Relaxed surfaces of Ca6MgBa11N24B12 (Cm)

Miller indices refer to the conventional cell with roughly a = 18.8 Å, b = 11.2 Å, c = 10.4 Å, beta = 125.7°. A slab's termination, or an adsorbate's site, needn't be the most stable one. Unless it was free, the lattice is the bulk crystal's, which may come from another functional.

A (001) slab (24 B, 22 Ba, 12 Ca, 2 Mg and 48 N atoms), relaxed in r2SCAN+rVV10 with the first 52 atoms held:
108
Lattice="10.9092 0 0 5.1595 9.612 0 0 0 32.671" pbc="T T F"
N 10.938 1.773 12.404
N 14.492 8.669 12.407
N 6.736 8.799 12.404
B 10.788 2.952 13.023
B 7.703 8.109 13.023
B 13.466 8.055 13.022
Ca 5.185 3.101 13.171
N 10.618 4.15 13.598
N 8.678 7.392 13.598
N 12.423 7.431 13.589
Ba 13.175 4.796 14.244
Ba 10.457 9.34 14.244
Ba 8.081 4.834 14.268
Ca 15.957 9.545 14.287
N 3.509 2.099 14.478
N 6.803 2.186 14.69
N 5.143 4.96 14.69
B 2.509 1.501 15.135
B 7.868 1.551 15.194
B 5.087 6.199 15.194
N 8.942 0.906 15.656
N 5.028 7.45 15.656
N 1.515 0.906 15.801
Ba 10.625 3.053 16.335
Ba 7.715 7.918 16.335
Ba 13.227 7.912 16.324
Ca 5.178 3.098 16.38
N 8.733 5.224 16.895
N 12.392 5.205 16.997
N 10.447 8.457 16.997
B 5.236 0.079 17.52
B 2.546 4.576 17.52
B 7.734 4.626 17.562
N 5.192 1.288 18.103
N 3.59 3.965 18.103
N 6.736 4.029 18.233
Ca 10.44 6.245 18.322
Ba 2.308 1.381 18.383
Ba 8.034 1.403 18.4
Ba 5.036 6.416 18.4
N 10.637 1.922 19.023
N 14.066 8.414 18.999
N 6.724 8.463 19.023
Mg 5.176 3.096 19.502
B 10.462 3.126 19.573
B 7.702 7.739 19.573
B 13.026 7.792 19.563
N 10.284 4.319 20.15
N 8.669 7.018 20.15
N 11.994 7.175 20.157
Ca 7.725 4.621 20.526
Ca 15.802 9.452 20.475
Ba 3.084 4.81 7.846
Ca 0.394 0.128 8.259
N 3.38 2.475 8.422
N 5.262 5.253 8.928
B 2.609 1.669 9.142
B 5.303 6.566 9.088
B 8.444 1.336 9.236
N 7.145 1.475 9.309
N 9.735 1.018 9.498
N 5.31 7.868 9.454
Ca 5.421 2.939 9.834
N 1.799 0.869 9.868
Ba 13.065 8.178 9.929
Ba 8.176 7.82 10.034
Ba 10.804 3.469 10.112
N 12.72 5.457 10.126
N 8.99 5.327 10.757
N 10.62 8.368 10.863
B 2.583 4.727 10.958
Mg 0.082 0.041 11.158
B 5.259 0.026 11.221
B 7.89 4.695 11.175
N 6.836 4.077 11.739
N 5.032 1.233 11.752
N 3.326 4.002 11.803
Ba 5.118 6.289 11.976
Ca 2.605 1.552 12.125
Ba 8.023 1.582 12.082
Ca 10.587 6.416 12.232
Ba 13.219 4.634 20.518
Ba 10.275 9.467 20.508
N 3.538 2.147 20.847
N 6.742 2.284 20.85
N 5.195 4.961 20.849
B 7.732 1.55 21.383
B 2.568 1.532 21.546
B 4.96 6.034 21.62
Ca 10.366 6.165 21.735
N 8.766 0.803 21.786
N 1.588 0.895 22.231
N 4.727 7.132 22.373
Ba 7.487 7.677 22.595
Ba 10.272 2.889 22.652
Ca 5.258 3.032 22.712
N 8.559 5.014 22.709
Ba 13.044 8.058 22.697
N 10.241 8.184 22.935
N 12.112 5.141 22.967
B 7.555 4.735 23.547
B 10.191 9.385 23.523
B 13.101 4.512 23.581
N 4.951 1.029 23.959
N 3.264 3.881 24.105
N 6.47 4.513 24.281
Ba 2.704 1.518 24.669
Ba 4.62 5.864 24.839

A (20-1) slab (24 B, 22 Ba, 12 Ca, 2 Mg and 48 N atoms), relaxed in r2SCAN+rVV10 with the first 60 atoms held:
108
Lattice="10.6624 0 0 4.7795 9.5311 0 0 0 33.2351" pbc="T T F"
N 11.291 6.969 12.24
Ba 7.731 4.772 12.313
Ba 13.038 4.782 12.307
Ba 10.119 9.511 12.307
Ca 15.402 9.507 12.318
N 4.248 2.622 12.389
N 11.401 2.355 12.556
N 7.216 9.136 12.556
B 5.095 3.145 13.288
B 10.613 3.152 13.289
B 7.575 8.074 13.289
Mg 12.932 7.982 13.465
N 9.853 3.98 14.009
N 7.975 7.023 14.009
N 5.921 3.655 14.207
Ba 7.986 1.78 14.532
Ba 5.171 6.341 14.532
Ca 10.339 6.382 14.52
Ba 2.691 1.661 14.684
N 14.505 8.953 14.688
N 12.954 6.225 14.817
N 11.371 8.79 14.817
B 13.185 5.088 15.488
B 10.459 9.506 15.488
B 15.4 9.506 15.521
N 4.786 0.734 16.135
N 2.802 3.949 16.135
N 0.851 0.525 16.358
Ca 5.387 3.325 16.631
Ba 10.627 3.309 16.626
Ba 7.722 8.016 16.626
Ca 13.052 8.056 16.604
N 9.736 6.009 16.839
N 7.809 2.717 17.085
N 5.93 5.763 17.085
B 8.111 1.584 17.723
B 5.051 6.54 17.723
B 10.625 6.558 17.672
N 8.384 0.442 18.363
N 4.153 7.296 18.363
N 11.51 7.105 18.513
Ca 0.346 0.213 18.734
Ba 5.465 0.262 18.722
Ba 2.684 4.768 18.722
Ba 7.982 4.927 18.65
N 4.814 2.971 19.139
N 11.419 2.693 19.307
N 7.526 9 19.307
Ca 13.157 8.121 19.847
B 10.62 3.475 20.047
B 7.867 7.935 20.047
B 5.644 3.483 20.06
N 9.784 4.206 20.804
N 8.145 6.861 20.804
N 6.505 4.015 20.944
Ba 2.944 1.817 21.017
Ba 8.251 1.827 21.011
Ba 5.332 6.557 21.011
Ca 10.615 6.552 21.022
N 14.903 9.199 21.093
Ba 4.621 6.174 7.885
Ca 2.505 2.185 8.053
N 12.896 5.775 8.302
N 4.66 2.029 8.421
N 14.853 8.525 8.491
B 5.087 9.404 8.909
B 4.858 0.835 9.006
B 12.858 4.715 9.093
N 1.25 0.726 9.384
Ba 12.426 8.083 9.709
N 9.771 9.246 9.728
N 2.192 3.598 9.849
Ba 10.116 3.178 9.957
Ba 7.661 7.719 9.959
Ca 5.398 3.254 10.26
N 5.601 5.656 10.393
N 9.542 5.74 10.616
N 7.596 2.515 10.861
Ca 2.488 1.605 11.162
B 4.81 6.409 11.2
B 7.926 1.354 11.433
B 10.416 6.355 11.425
N 8.21 0.216 12.077
N 4.033 7.094 12.053
N 11.342 8.932 21.254
N 13.093 6.09 21.357
B 0.344 0.118 21.995
B 5.785 0.243 21.957
B 2.83 5.086 22.158
Mg 8.125 5.046 22.269
N 5.017 1.079 22.647
N 1.262 0.552 22.891
N 3.259 4.07 22.936
Ca 5.695 3.393 23.058
N 9.802 6.121 23.247
Ba 8.219 8.226 23.247
Ba 10.925 3.485 23.259
N 8.089 3.2 23.37
N 6.475 5.914 23.399
Ba 12.78 8.172 23.499
B 8.434 2.114 24.066
B 5.565 6.593 24.084
B 10.698 6.119 24.238
N 8.961 1.002 24.583
N 4.564 7.263 24.703
Ca 4.975 9.5 24.854
N 11.75 5.993 25.043
Ba 3.308 5.101 25.409

A (110) slab (24 B, 22 Ba, 12 Ca, 2 Mg and 48 N atoms), relaxed in r2SCAN+rVV10 with the first 62 atoms held:
108
Lattice="10.3636 0 0 4.9249 9.4568 0 0 0 33.8611" pbc="T T F"
N 6.031 4.198 12.227
Ba 2.719 1.9 12.351
Ba 7.921 1.884 12.378
Ca 5.152 6.644 12.381
Ca 10.417 6.65 12.377
N 14.582 9.025 12.502
N 12.979 6.327 12.615
N 11.286 8.982 12.6
B 10.437 0.191 13.395
B 5.548 0.262 13.374
B 2.744 5.25 13.406
Ca 7.809 5.143 13.485
N 4.78 1.047 14.144
N 2.878 4.175 14.197
N 0.814 0.813 14.323
Ba 10.662 3.443 14.734
Ca 5.196 3.537 14.665
N 9.579 6.209 14.707
Ba 7.732 8.466 14.707
N 6.031 6.061 14.762
Ba 12.979 8.288 14.798
N 7.741 3.209 14.906
B 5.294 6.753 15.637
B 7.956 2.142 15.691
B 10.331 6.706 15.698
N 8.201 1.083 16.469
N 4.575 7.467 16.506
N 11.05 7.188 16.713
Ca 10.577 0.447 16.936
Ba 5.456 0.473 16.917
Ba 7.921 5.226 16.925
Ba 13.082 5.257 16.919
N 4.78 3.291 17.197
N 11.177 3.05 17.367
N 7.61 9.263 17.407
B 10.437 3.75 18.238
B 5.548 3.792 18.176
B 7.855 8.201 18.188
Ba 2.807 2.145 18.974
N 8.049 7.129 18.975
Ba 8.054 2.005 19.117
N 6.361 4.31 19.111
N 9.657 4.417 19.099
Ba 5.179 6.957 19.101
Ca 10.571 6.889 19.152
N 10.013 0.13 19.39
N 12.903 6.355 19.544
N 11.05 9.305 19.594
B 10.733 0.745 20.331
Mg 8.031 5.289 20.328
B 13.035 5.283 20.332
B 5.406 0.674 20.358
N 4.654 1.471 21.128
N 2.814 4.211 21.12
N 1.106 1.374 21.253
Ca 5.492 3.826 21.403
Ca 10.591 3.82 21.407
Ba 7.921 8.517 21.404
Ba 13.082 8.533 21.376
N 9.657 6.201 21.527
N 8.054 3.503 21.64
N 6.361 6.158 21.625
Ba 12.37 7.872 7.661
N 3.625 6.124 8.053
N 9.473 6.746 8.414
B 4.428 6.598 9.013
B 10.379 6.834 9.367
B 7.958 1.296 9.52
N 7.49 2.532 9.598
N 13.179 9.446 9.685
Ba 5.084 0.414 9.839
Ba 7.502 5.264 9.768
Ba 2.424 4.636 9.936
N 5.089 7.016 10.095
N 11.42 7.085 10.184
Ca 0.314 0.049 10.284
N 4.383 2.886 10.584
N 7.602 9.298 10.724
N 10.947 2.451 10.765
Mg 12.86 8.091 11.343
B 10.278 3.419 11.391
B 5.227 3.548 11.38
B 7.71 8.169 11.423
N 9.624 4.332 12.126
N 7.816 7.078 12.191
B 10.416 6.832 22.431
B 5.567 6.867 22.447
B 8.168 2.507 22.534
Ca 2.899 2.34 22.604
N 4.812 7.607 23.285
N 11.129 7.461 23.388
Ca 10.681 0.835 23.481
N 8.287 1.556 23.485
Ba 8.029 5.352 23.646
Ba 13.203 5.499 23.65
N 11.341 3.304 23.681
N 4.759 3.466 23.71
Ba 5.653 0.793 23.826
N 2.737 0.352 23.877
B 5.489 3.933 24.73
B 10.705 3.952 24.656
B 7.905 8.755 24.652
N 8.154 7.635 25.356
N 9.998 4.653 25.558
Ca 10.324 6.942 25.646
N 6.307 4.453 25.662
Ba 5.712 7.04 25.961
Ba 8.28 2.779 26.172
